Relaxed structures: Fm-3m BaS(100) on P4mm BaTiO3(100)

4 cells of BaS(100) on 5 of BaTiO3(100), with [01-1] along [02-1]; the film is strained by −0.1% and −1.6% in the plane and +0.5% along its normal. The learned potential PET-MAD placed the film on the substrate, for up to three pairs of terminations. DFT then relaxed up to 6 Å on each side of the interface, with the rest of the substrate held and the rest of the film rigid, and the same atoms of each slab alone.

The strained slab of Fm-3m BaS(100) alone (24 Ba and 24 S atoms), relaxed in r2SCAN+rVV10:
48
Lattice="-7.9523 4.0379 0 -3.9762 -8.0758 0 0 0 30.24" pbc="T T F"
Ba -3.381 -5.769 7.146
Ba -7.359 -3.748 7.145
Ba -1.399 -1.73 7.144
Ba -5.37 0.294 7.145
S -6.365 -6.774 7.153
S -10.341 -4.759 7.154
S -4.377 -2.738 7.156
S -8.353 -0.719 7.153
Ba -6.367 -6.772 10.299
S -3.385 -5.762 10.292
Ba -10.344 -4.756 10.298
S -7.362 -3.744 10.292
Ba -4.378 -2.735 10.299
S -1.399 -1.723 10.291
Ba -8.353 -0.719 10.295
S -5.372 0.296 10.292
S -6.368 -6.773 13.517
Ba -3.386 -5.763 13.517
S -10.344 -4.754 13.517
Ba -7.362 -3.744 13.517
S -4.38 -2.735 13.517
Ba -1.398 -1.725 13.517
S -8.356 -0.716 13.517
Ba -5.374 0.294 13.517
Ba -6.368 -6.773 16.728
S -3.386 -5.763 16.728
Ba -10.344 -4.754 16.728
S -7.362 -3.744 16.728
Ba -4.38 -2.735 16.728
S -1.398 -1.725 16.728
Ba -8.356 -0.716 16.728
S -5.374 0.294 16.728
Ba -3.383 -5.761 19.944
Ba -7.359 -3.742 19.944
Ba -1.395 -1.723 19.944
Ba -5.371 0.296 19.944
S -6.366 -6.769 19.953
S -10.342 -4.75 19.953
S -4.378 -2.731 19.953
S -8.354 -0.712 19.953
Ba -6.365 -6.776 23.096
S -3.382 -5.765 23.087
Ba -10.341 -4.757 23.096
S -7.359 -3.746 23.087
Ba -4.377 -2.738 23.096
S -1.394 -1.727 23.087
Ba -8.353 -0.719 23.096
S -5.371 0.292 23.087

The interface (49 Ba, 75 O, 24 S and 25 Ti atoms), relaxed in r2SCAN+rVV10:
173
Lattice="-7.9523 4.0379 0 -3.9762 -8.0758 0 0 0 50.4" pbc="T T F"
O -3.88 -6.147 6.644
O -7.856 -2.109 6.644
O -3.88 -2.109 6.644
O -7.856 1.929 6.644
O -3.88 1.929 6.644
O -9.894 -4.188 6.666
O -5.917 -4.189 6.666
O -9.893 -0.151 6.666
O -5.917 -0.151 6.666
O -1.941 -0.151 6.666
Ti -6.04 -5.98 6.776
Ti -10.016 -1.942 6.776
Ti -6.04 -1.942 6.776
Ti -2.064 -1.942 6.776
Ti -6.04 2.096 6.776
Ba -7.971 -4.029 8.577
Ba -3.995 -4.029 8.577
Ba -7.971 0.009 8.577
Ba -3.995 0.009 8.577
Ba -0.019 0.009 8.577
O -5.942 -6.109 8.656
O -9.918 -2.072 8.656
O -5.942 -2.072 8.656
O -1.966 -2.072 8.656
O -5.942 1.966 8.656
O -3.928 -6.114 10.644
O -9.921 -4.141 10.646
O -5.945 -4.141 10.646
O -7.904 -2.076 10.644
O -3.928 -2.076 10.644
O -9.921 -0.103 10.646
O -5.945 -0.103 10.646
O -1.969 -0.103 10.646
O -7.904 1.962 10.644
O -3.928 1.962 10.644
Ti -6.033 -5.975 10.661
Ti -10.009 -1.937 10.661
Ti -6.033 -1.937 10.661
Ti -2.057 -1.937 10.661
Ti -6.033 2.101 10.661
Ba -3.976 -8.063 12.63
O -5.964 -6.101 12.63
Ba -7.952 -4.025 12.63
Ba -3.976 -4.025 12.63
O -9.94 -2.064 12.63
O -5.964 -2.063 12.63
O -1.988 -2.063 12.63
Ba -7.952 0.013 12.63
Ba -3.976 0.013 12.63
O -5.964 1.974 12.63
O -3.976 -6.101 14.618
Ti -5.964 -5.989 14.618
O -9.94 -4.123 14.618
O -5.964 -4.123 14.618
O -7.952 -2.064 14.618
O -3.976 -2.063 14.618
Ti -9.94 -1.951 14.618
Ti -5.964 -1.951 14.618
Ti -1.988 -1.951 14.618
O -9.94 -0.085 14.618
O -5.964 -0.085 14.618
O -1.988 -0.085 14.618
O -7.952 1.974 14.618
O -3.976 1.974 14.618
Ti -5.964 2.087 14.618
Ba -3.976 -8.063 16.606
O -5.964 -6.101 16.606
Ba -7.952 -4.025 16.606
Ba -3.976 -4.025 16.606
O -9.94 -2.064 16.606
O -5.964 -2.063 16.606
O -1.988 -2.063 16.606
Ba -7.952 0.013 16.606
Ba -3.976 0.013 16.606
O -5.964 1.974 16.606
O -3.976 -6.101 18.594
Ti -5.964 -5.989 18.594
O -9.94 -4.123 18.594
O -5.964 -4.123 18.594
O -7.952 -2.064 18.594
O -3.976 -2.063 18.594
Ti -9.94 -1.951 18.594
Ti -5.964 -1.951 18.594
Ti -1.988 -1.951 18.594
O -9.94 -0.085 18.594
O -5.964 -0.085 18.594
O -1.988 -0.085 18.594
O -7.952 1.974 18.594
O -3.976 1.974 18.594
Ti -5.964 2.087 18.594
O -5.965 -6.094 20.624
Ba -7.955 -4.013 20.557
Ba -3.965 -4.029 20.559
O -9.948 -2.07 20.561
O -5.96 -2.072 20.561
O -1.986 -2.059 20.558
Ba -7.956 0.011 20.554
Ba -3.989 0.011 20.557
Ba -0.006 0 20.558
O -5.952 1.975 20.559
O -9.937 -4.089 22.542
O -3.968 -2.058 22.533
O -3.995 -6.11 22.632
Ti -5.981 -6.007 22.584
O -5.953 -4.128 22.632
O -7.925 -2.054 22.597
Ti -9.949 -2.009 22.62
Ti -5.943 -1.955 22.618
Ti -2.042 -1.966 22.614
O -9.938 -0.094 22.59
O -5.959 -0.053 22.591
O -2.003 -0.052 22.632
O -7.955 1.988 22.575
O -3.952 1.991 22.628
Ti -5.989 2.111 22.611
Ba -7.959 0.021 24.381
Ba -3.931 -4.105 24.487
Ba -7.893 -3.971 24.493
O -9.912 -2.14 24.487
O -2.037 -2.114 24.476
O -5.866 -2.032 24.49
Ba -0.081 -0.042 24.488
Ba -4.041 0.089 24.497
O -6.002 2.051 24.48
O -5.977 -6.088 24.728
Ba -6.037 -6.051 27.491
S -3.082 -4.984 27.796
Ba -10.019 -4.027 27.812
S -7.091 -3.03 27.799
Ba -4.08 -2.009 27.789
S -1.036 -0.978 27.793
S -5.042 0.966 27.796
Ba -8.05 0.019 28.009
S -10.03 -4.026 30.94
S -4.067 -2.008 30.935
S -6.053 -6.044 30.961
Ba -3.109 -5.043 30.964
Ba -7.036 -3.057 30.965
Ba -1.097 -0.956 30.961
S -8.043 0.013 31.013
Ba -5.022 1.028 30.961
Ba -6.055 -6.045 34.176
S -3.073 -5.035 34.176
Ba -10.031 -4.026 34.176
S -7.049 -3.016 34.176
Ba -4.067 -2.007 34.176
S -1.085 -0.997 34.176
Ba -8.043 0.012 34.176
S -5.061 1.022 34.176
S -6.055 -6.045 37.387
Ba -3.073 -5.035 37.387
S -10.031 -4.026 37.387
Ba -7.049 -3.016 37.387
S -4.067 -2.007 37.387
Ba -1.085 -0.997 37.387
S -8.043 0.012 37.387
Ba -5.061 1.022 37.387
Ba -6.052 -6.043 40.603
S -3.071 -5.032 40.612
Ba -10.028 -4.024 40.603
S -7.047 -3.013 40.612
Ba -4.064 -2.005 40.603
S -1.083 -0.994 40.612
Ba -8.04 0.014 40.603
S -5.059 1.025 40.612
S -6.051 -6.047 43.746
S -10.028 -4.028 43.746
S -4.063 -2.009 43.746
S -8.04 0.01 43.746
Ba -3.07 -5.038 43.755
Ba -7.046 -3.019 43.755
Ba -1.081 -1 43.755
Ba -5.058 1.018 43.755
